Relaxed structures: InAs/AlSb on AlAs0.25Sb0.75(001)

Each layer is strained to the substrate's lattice, and an alloy is one quasirandom cell.

A superlattice of the two layers (Al6As6In6Sb6), relaxed in r2SCAN:
24
Lattice="4.2709 0 0 0 4.2709 0 0 0 37.2581" pbc="T T T"
In 0 0 0.76
As 2.135 0 2.297
In 2.135 2.135 3.836
As 0 2.135 5.372
In 0 0 6.909
As 2.135 0 8.445
In 2.135 2.135 9.981
As 0 2.135 11.518
In 0 0 13.054
As 2.135 0 14.591
In 2.135 2.135 16.127
As 0 2.135 17.684
Al 0 0 18.995
Sb 2.135 0 20.561
Al 2.135 2.135 22.128
Sb 0 2.135 23.699
Al 0 0 25.27
Sb 2.135 0 26.84
Al 2.135 2.135 28.411
Sb 0 2.135 29.981
Al 0 0 31.552
Sb 2.135 0 33.122
Al 2.135 2.135 34.694
Sb 0 2.135 36.244
